Relaxed surfaces of S2O5F4N2 (P1)

Miller indices refer to the conventional cell with roughly a = 4.2 Å, b = 4.2 Å, c = 10.5 Å, alpha = 78.4°, beta = 90.4°, gamma = 91.9°. A slab's termination, or an adsorbate's site, needn't be the most stable one. Unless it was free, the lattice is the bulk crystal's, which may come from another functional.

A (001) slab (8 F, 4 N, 10 O and 4 S atoms), relaxed in r2SCAN+rVV10 with the first 11 atoms held:
26
Lattice="4.2295 0 0 -0.0374 4.2458 0 0 0 31.7705" pbc="T T F"
S 2.558 4.177 11.667
O 3.479 0.815 12.315
O 1.681 3.287 12.315
O 1.294 1.25 14.538
N 0.448 2.066 14.638
N 3.871 2.844 14.747
F 1.605 3.375 17.024
F 4.22 0.719 17.092
S 0.798 4.145 18.094
O 4.17 3.235 18.741
O 1.714 0.781 18.752
F 1.269 1.257 6.788
F 3.874 2.864 6.789
S 0.456 2.06 7.842
O 3.806 1.17 8.482
O 1.336 2.95 8.483
F 1.779 0.743 10.623
F 3.368 3.374 10.612
F 3.764 1.205 20.861
F 2.135 2.819 20.875
S 2.954 2.008 21.918
O 2.077 1.113 22.553
O 3.84 2.895 22.552
O 1.657 3.299 24.783
N 0.826 4.127 24.916
N 0.071 0.671 25.04

A (001) slab (8 F, 4 N, 10 O and 4 S atoms), relaxed in r2SCAN+rVV10 with the first 10 atoms held:
26
Lattice="4.2295 0 0 -0.0374 4.2458 0 0 0 31.95" pbc="T T F"
F 1.256 1.298 13.198
F 3.834 2.888 13.266
S 0.448 2.068 14.268
O 3.821 1.158 14.915
O 1.327 2.95 14.926
F 1.779 0.743 17.035
F 3.369 3.373 17.024
S 2.558 4.177 18.066
O 3.479 0.815 18.714
O 1.681 3.287 18.713
F 3.03 1.296 6.749
F 1.407 2.906 6.768
S 2.224 2.095 7.812
O 1.347 1.2 8.447
O 3.111 2.981 8.448
O 0.929 3.408 10.701
N 0.083 4.225 10.795
N 3.543 0.759 10.885
O 1.298 1.246 20.957
N 0.452 2.063 21.051
N 3.875 2.843 21.141
F 4.196 0.725 23.525
F 1.574 3.377 23.473
S 0.765 4.154 24.55
O 1.683 0.793 25.196
O 4.129 3.246 25.184

A (10-2) slab (16 F, 8 N, 20 O and 8 S atoms), relaxed in r2SCAN+rVV10 with the first 22 atoms held:
52
Lattice="4.246 0 0 1.9991 13.5065 0 0 0 26.4724" pbc="T T F"
O 3.297 2.731 10.887
S 2.044 7.072 11.094
F 2.863 5.763 11.155
O 2.919 8.145 11.345
O 3.336 11.166 11.443
F 0.78 1.501 11.986
S 4.2 2.807 11.964
O 0.827 3.884 12.206
F 1.232 6.808 12.383
O 5.37 9.747 13.203
F 3.422 2.52 13.27
N 4.908 13.017 13.268
N 4.122 13.457 13.945
O 3.259 5.495 14.088
S 2.007 9.835 14.295
F 2.825 8.526 14.356
O 2.882 10.908 14.546
O 1.3 0.423 14.644
F 0.743 4.265 15.187
S 4.162 5.571 15.166
O 5.036 6.648 15.407
F 5.441 9.572 15.584
O 1.307 4.269 6.734
N 4.849 7.619 6.856
N 4.075 8.062 7.542
O 3.449 0.023 7.618
F 2.972 3.036 7.93
S 2.147 4.342 7.859
O 3.008 5.414 8.163
O 3.262 8.526 8.263
S 0.078 0.051 8.717
F 2.896 12.247 8.713
O 0.951 1.112 9.032
F 1.295 4.052 9.122
O 1.155 6.984 10.009
F 5.513 13.226 9.998
N 4.957 10.236 10.091
N 4.166 10.685 10.752
O 5.307 12.503 16.444
N 2.9 2.247 16.471
F 3.387 5.278 16.48
N 2.178 2.745 17.176
O 3.223 8.226 17.297
S 1.944 12.613 17.532
F 2.802 11.329 17.596
O 0.784 0.207 17.796
O 1.426 3.283 17.913
F 4.943 6.998 18.427
S 4.101 8.295 18.393
O 4.95 9.38 18.682
F 5.392 12.32 18.829
F 3.295 7.971 19.676

A (102) slab (16 F, 8 N, 20 O and 8 S atoms), relaxed in r2SCAN+rVV10 with the first 23 atoms held:
52
Lattice="4.246 0 0 -2.0979 13.0382 0 0 0 26.6369" pbc="T T F"
F 0.69 6.431 10.829
O 1.087 3.5 11.117
F 1.213 1.12 11.358
S 1.99 2.456 11.394
N -1.436 10.969 11.718
O -1.011 7.794 11.811
F 3.305 5.422 12.087
S -0.129 6.737 12.103
N 2.024 10.387 12.277
O 2.864 2.421 12.498
O 1.201 9.789 12.873
O 0.747 6.693 13.204
F 0.682 12.603 13.433
F 0.653 3.806 14.145
O 1.05 0.875 14.434
F -0.922 11.533 14.674
S -0.145 12.869 14.711
N 2.772 8.344 15.035
O 3.197 5.169 15.128
F 3.268 2.797 15.403
S -0.166 4.112 15.42
N 1.987 7.763 15.594
O 0.729 12.835 15.814
F 2.839 4.655 6.799
F 0.739 9.058 7.466
O 1.183 6.124 7.705
F 1.183 3.76 8.096
S 2.027 5.053 8.057
N 0.604 0.592 8.324
O -0.922 10.453 8.46
F -0.909 8.075 8.718
S -0.067 9.372 8.751
N 2.007 13.026 8.914
O 2.901 5.049 9.16
O 1.223 12.405 9.535
O 0.811 9.3 9.847
F 2.814 2.185 10.108
O 1.163 7.161 16.182
O 0.714 4.07 16.514
F 0.629 9.957 16.815
F 0.613 1.173 17.518
O -1.114 11.286 17.76
F -1.015 8.909 18.023
S -0.228 10.238 18.077
N 2.815 5.803 18.344
O 3.141 2.564 18.424
F 3.178 0.196 18.735
S 4.002 1.503 18.766
N 2.05 5.223 18.933
O 0.616 10.203 19.201
O 1.252 4.616 19.551
O 0.59 1.467 19.897

A (100) slab (12 F, 6 N, 15 O and 6 S atoms), relaxed in r2SCAN+rVV10 with the first 13 atoms held:
39
Lattice="4.246 0 0 2.0736 10.2304 0 0 0 25.957" pbc="T T F"
N 4.945 7.122 11.027
O 3.259 0.894 11.185
F 2.817 9.478 11.273
N 4.16 7.042 11.829
S 4.162 0.279 12.073
O 3.336 6.973 12.671
O 0.79 0.968 12.935
F 5.459 9.468 12.911
O 1.124 4.765 13.156
F 2.825 3.091 13.292
S 2.007 4.15 14.063
F 1.195 3.137 14.904
O 2.882 4.83 14.93
N 4.875 6.887 6.747
O 3.35 0.831 6.932
F 2.875 9.379 6.977
N 4.123 6.872 7.584
S 4.227 0.164 7.806
O 3.331 6.868 8.461
F 5.496 9.333 8.594
O 0.856 0.8 8.709
O 1.2 4.617 8.9
F 2.888 2.939 9.068
S 2.061 3.998 9.826
F 1.231 2.993 10.655
O 2.925 4.678 10.706
N 4.944 7.275 15.209
O 3.216 1.066 15.422
F 2.789 9.667 15.527
N 4.182 7.206 16.035
S 4.11 0.453 16.32
O 3.387 7.149 16.905
F 5.4 9.628 17.134
O 0.709 1.144 17.208
O 1.029 4.88 17.373
F 2.771 3.263 17.644
S 1.897 4.335 18.338
F 1.09 3.334 19.198
O 2.718 5.083 19.202

A (010) slab (12 F, 6 N, 15 O and 6 S atoms), relaxed in r2SCAN+rVV10 with the first 16 atoms held:
39
Lattice="4.2295 0 0 -0.3865 10.4514 0 0 0 26.3982" pbc="T T F"
F 2.596 8.934 10.953
O 0.908 7.264 11.22
N 3.098 4.793 11.291
S 1.785 8.082 11.957
F 0.832 2.676 12.284
O 3.397 0.967 12.503
F 0.969 9.259 12.537
O 2.668 7.631 12.955
S 0.025 1.789 13.259
O 0.483 5.547 13.842
F 3.41 2.939 13.853
O 0.903 1.328 14.258
N 3.867 5.619 14.661
F 2.558 9.815 15.107
N 3.061 5.674 15.445
O 0.871 8.145 15.373
F 2.729 8.004 6.753
O 1.103 6.279 7.042
S 1.924 7.159 7.769
F 0.856 1.857 8.14
O 3.488 0.084 8.273
F 1.053 8.33 8.278
O 2.796 6.78 8.808
S 0.07 0.911 9.073
F 3.406 2.013 9.687
O 0.5 4.625 9.67
O 0.946 0.447 10.072
N 3.896 4.718 10.502
S 1.743 8.968 16.112
F 0.743 3.54 16.5
O 3.284 1.856 16.659
F 0.921 10.142 16.683
O 2.619 8.521 17.119
S 4.129 2.658 17.452
F 3.284 3.815 18.029
O 0.64 6.295 17.95
O 0.742 2.177 18.47
N -0.14 6.5 18.816
N 3.348 6.69 19.64

A (10-1) slab (12 F, 6 N, 15 O and 6 S atoms), relaxed in r2SCAN+rVV10 with the first 13 atoms held:
39
Lattice="4.246 0 0 2.0363 11.2096 0 0 0 24.2563" pbc="T T F"
O 3.259 3.718 10.657
O 5.37 8.047 11.023
F 0.743 2.226 11.359
S 4.162 3.483 11.712
F 2.825 6.547 11.78
N 4.908 11.161 12.02
S 2.007 7.819 12.095
O 5.036 4.447 12.25
O 2.882 8.776 12.642
N 2.086 0.18 12.793
F 3.385 2.835 12.88
F 5.441 7.198 13.256
O 1.262 0.433 13.599
O 3.363 2.068 6.74
O 1.251 6.323 7.108
F 0.809 0.522 7.42
S 4.239 1.778 7.8
F 2.919 4.818 7.925
S 2.091 6.089 8.21
N 4.865 9.405 8.168
O 0.869 2.704 8.401
O 2.95 7.042 8.792
F 3.43 1.098 8.934
N 4.098 9.675 8.945
F 1.241 5.47 9.347
O 3.291 9.969 9.756
O 3.242 5.471 14.518
O 5.318 9.769 14.913
F 0.741 3.997 15.229
S 4.141 5.242 15.575
F 2.818 8.329 15.695
N 2.899 1.685 15.817
S 1.958 9.579 15.988
O 4.992 6.214 16.134
O 2.797 10.569 16.536
N 2.176 1.927 16.645
F 3.361 4.577 16.736
F 5.412 8.945 17.158
O 1.421 2.198 17.512

A (101) slab (12 F, 6 N, 15 O and 6 S atoms), relaxed in r2SCAN+rVV10 with the first 13 atoms held:
39
Lattice="4.246 0 0 -2.1352 10.9289 0 0 0 24.8494" pbc="T T F"
N 0.699 3.665 10.756
F 0.69 10 11.286
N -0.086 3.28 11.466
O 1.124 0.667 11.809
F 2.817 5.742 11.894
O 3.336 2.891 12.215
S -0.129 10.678 12.407
O 1.087 7.294 12.45
F -0.94 9.42 12.791
S 1.99 6.383 13.031
F 1.213 5.1 13.402
O 2.882 0.041 13.47
O 2.864 6.685 14.093
N 0.606 5.136 6.738
F 2.844 0.591 7.279
N -0.144 4.785 7.501
O 1.188 2.216 7.829
F -1.412 7.293 7.911
O 3.313 4.429 8.303
S 2.044 1.266 8.418
O 1.133 8.855 8.509
F 1.201 0.019 8.769
S 2.019 7.916 9.07
F 1.223 6.634 9.404
O 2.926 1.517 9.484
O -1.345 8.177 10.135
N 0.695 2.19 14.675
F 0.648 8.505 15.3
N -0.059 1.802 15.416
O -1.069 10.102 15.751
F 2.765 4.25 15.908
O 3.401 1.407 16.2
O 1.022 5.801 16.415
S -0.209 9.188 16.392
F -1.034 7.934 16.752
S 1.912 4.896 17.028
F 1.125 3.612 17.378
O 0.624 9.492 17.484
O 2.756 5.202 18.109

A (113) slab (20 F, 10 N, 25 O and 10 S atoms), relaxed in r2SCAN+rVV10 with the first 26 atoms held:
65
Lattice="6.0194 0 0 -1.8272 12.5228 0 0 0 25.7516" pbc="T T F"
O 1.107 11.925 11.276
O 1.14 7.112 11.521
O 4.79 1.929 11.553
N -0.055 2.02 11.596
N 1.066 2.119 11.645
F 2.989 9.543 11.717
F -0.737 9.553 11.722
O 4.125 11.644 11.671
O 4.128 6.821 11.914
F 3.047 4.684 11.962
F -0.681 4.762 11.97
S 4.131 10.394 12.318
S 4.162 5.571 12.561
O 4.128 10.202 13.712
O 1.792 0.206 13.989
N 2.967 0.298 14.031
O 4.161 5.39 13.957
N 4.087 0.397 14.08
O 1.127 9.922 14.107
F -0.009 7.82 14.153
F 2.284 7.83 14.158
O 1.13 5.098 14.349
F 0.049 2.961 14.398
F 2.341 3.039 14.406
S 1.133 8.672 14.753
S 1.164 3.849 14.996
F 1.112 0.816 6.767
F 4.963 0.089 6.881
O 5.38 2.44 6.903
F 2.878 8.465 7.017
O -1.346 10.045 7.012
F -0.996 7.682 7.165
S 5.822 1.233 7.475
S 4.21 8.895 7.678
O 1.839 3.529 8.629
O -0.045 0.995 8.853
N 2.962 3.692 8.957
O 4.066 8.772 9.072
O 3.001 0.782 9.192
N 4.03 3.865 9.268
F -0.02 11.241 9.279
F 2.265 11.183 9.313
O 1.02 8.452 9.417
F 2.281 6.423 9.528
F 0 6.296 9.576
S 1.132 12.077 9.88
S 1.099 7.234 10.122
O 1.135 8.483 16.147
O 2.993 11.029 16.323
O 1.165 3.67 16.391
O 4.161 8.177 16.361
N 4.152 11.098 16.521
O 4.184 3.323 16.593
F 2.958 6.132 16.659
N -0.759 11.169 16.712
F 3.047 1.244 16.927
F 5.308 1.337 17.299
S 3.819 7.224 17.341
S 4.074 2.25 17.501
F 5.046 6.317 17.573
O 3.237 7.526 18.585
O 3.841 2.387 18.879
O 0.077 8.825 18.952
N 0.93 9.641 18.969
N 1.739 10.422 18.994

A (11-2) slab (20 F, 10 N, 25 O and 10 S atoms), relaxed in r2SCAN+rVV10 with the first 26 atoms held:
65
Lattice="6.0194 0 0 1.2406 12.79 0 0 0 25.3021" pbc="T T F"
S 2.968 5.393 10.573
S 2.96 10.221 10.675
N 2.87 1.673 11.195
F 1.853 4.552 11.234
F 4.144 4.583 11.163
O 2.967 6.667 11.172
O 0.574 1.528 11.348
N 1.749 1.597 11.274
F 1.818 9.389 11.302
F 4.112 9.397 11.294
O 2.957 11.489 11.284
O 5.955 6.952 11.569
O 5.975 11.78 11.672
S 5.99 7.186 12.957
S 5.982 12.013 13.06
F 1.146 6.376 13.548
N 5.891 3.466 13.579
F 4.874 6.344 13.619
O 5.988 8.459 13.557
O 4.738 0.492 13.669
O 3.595 3.32 13.733
N 4.77 3.389 13.659
F 1.113 11.189 13.679
F 4.839 11.181 13.687
O 2.957 8.744 13.954
O 1.736 0.782 14.057
O 5.704 3.53 6.838
O 5.984 8.53 6.899
S 5.896 3.638 8.225
S 5.974 8.529 8.303
F 1.101 2.777 8.62
F 1.096 7.611 8.801
F 4.822 7.615 8.784
N 5.987 12.582 8.809
N 7.111 12.638 8.765
F 4.848 2.747 8.936
O 5.979 4.852 8.938
O 4.81 12.526 8.853
O 5.97 9.686 9.109
O 2.936 5.161 9.187
O 2.955 9.988 9.29
S 2.976 8.969 15.341
S 1.747 1.014 15.442
N 2.888 5.285 15.886
F 4.139 8.147 15.948
F 1.847 8.131 15.989
O 2.978 10.236 15.958
F 0.605 0.188 16.082
F 2.892 0.179 16.069
O 1.754 2.279 16.061
N 1.782 5.184 16.067
O 0.62 5.092 16.253
O 5.997 10.475 16.358
O 4.746 2.515 16.455
S 6.042 10.758 17.735
S 4.663 2.829 17.823
O 4.448 4.117 18.349
O 6.155 12.047 18.291
F 1.1 9.861 18.384
F 4.835 10.055 18.41
F 3.63 1.881 18.478
F 5.896 2.224 18.533
N 4.507 7.033 18.532
N 5.632 7.045 18.49
O 3.327 7.036 18.575

A (013) slab (16 F, 8 N, 20 O and 8 S atoms), relaxed in r2SCAN+rVV10 with the first 21 atoms held:
52
Lattice="4.2295 0 0 -0.4612 14.7708 0 0 0 26.3888" pbc="T T F"
N 3.447 1.942 10.993
O 3.322 11.167 11.207
F 3.335 13.556 11.214
F 2.907 8.241 11.323
S -0.05 12.271 11.371
F 1.28 9.4 12.45
O 1.22 7.01 12.483
O 0.829 12.452 12.455
S 2.097 8.101 12.632
O 0.832 4.001 12.678
F 1.181 0.75 13.004
N -0.013 4.521 13.314
O 2.98 8.29 13.711
N 3.41 5.007 13.932
O 3.285 14.231 14.146
F 3.759 1.85 14.153
S 0.374 0.565 14.309
F 2.87 11.305 14.262
O 1.253 0.746 15.394
O 1.183 10.074 15.422
F 1.243 12.464 15.389
O 0.153 12.826 6.786
F 0.765 9.546 7.099
N 3.569 13.316 7.488
O 3.386 8.13 8.161
N 2.79 13.777 8.158
F 2.953 5.203 8.349
F 3.324 10.518 8.321
S -0.022 9.248 8.399
O 1.308 3.926 9.509
F 1.31 6.319 9.487
O 0.859 9.389 9.486
O 0.854 0.933 9.716
S 2.156 5.038 9.669
F 0.747 12.461 10.051
N 0.017 1.456 10.367
O 3.043 5.241 10.741
O 0.884 6.987 15.619
S 2.06 11.165 15.582
F 1.072 3.842 16.023
N 0.075 7.548 16.274
O 2.943 11.35 16.658
N 3.532 8.076 16.898
O 3.599 2.522 17.06
F 3.618 4.91 17.158
S 0.223 3.616 17.303
F 2.772 14.368 17.257
O 1.052 13.094 18.324
F 1.56 0.715 18.357
O 1.063 3.757 18.42
S 1.916 14.185 18.538
O 2.755 14.35 19.654
